Relaxed structures: Fm-3m Pt(100) on Fm-3m NaCl(100)

2 cells of Pt(100) on 1 of NaCl(100), with [010] along [011]; the film is strained by −0.2% and −0.2% in the plane and +0.5% along its normal. The learned potential PET-MAD placed the film on the substrate, for up to three pairs of terminations. DFT then relaxed up to 6 Å on each side of the interface, with the rest of the substrate held and the rest of the film rigid, and the same atoms of each slab alone.

The slab of Fm-3m NaCl(100) alone (7 Cl and 7 Na atoms), relaxed in r2SCAN+rVV10:
14
Lattice="3.9255 0 0 0 3.9255 0 0 0 30.24" pbc="T T F"
Cl 1.966 1.96 6.736
Na 0.003 3.925 6.842
Na 1.974 1.968 9.55
Cl 0.003 3.925 9.581
Na 0 0 12.348
Cl 1.963 1.963 12.348
Cl 0 0 15.124
Na 1.963 1.963 15.124
Na 0 0 17.9
Cl 1.963 1.963 17.9
Cl 0.004 0.002 20.662
Na 1.968 1.965 20.702
Na 0.013 3.921 23.403
Cl 1.972 1.963 23.504
